Relaxed crystal structures

La2Pd2O5 (P42/m), relaxed in HSE06:
{"group": "P4_2/m", "cell": {"a": 6.696, "c": 5.605}, "sites": [["La", "4j", 0.1076, 0.2631, 0], ["Pd", "4j", 0.4058, 0.6912, 0], ["O", "2e", 0, 0, 0.25], ["O", "8k", 0.2038, 0.5959, 0.242]]}
